Relaxed crystal structures

Bi3AsTe3 (R3m), relaxed in r2SCAN+rVV10:
{"group": "R3m", "cell": {"a": 4.332, "c": 41.983}, "sites": [["Te", "3a", 0, 0, 0], ["Bi", "3a", 0, 0, 0.7143], ["Te", "3a", 0, 0, 0.4234], ["Bi", "3a", 0, 0, 0.1524], ["As", "3a", 0, 0, 0.8519], ["Te", "3a", 0, 0, 0.5745], ["Bi", "3a", 0, 0, 0.2823]]}
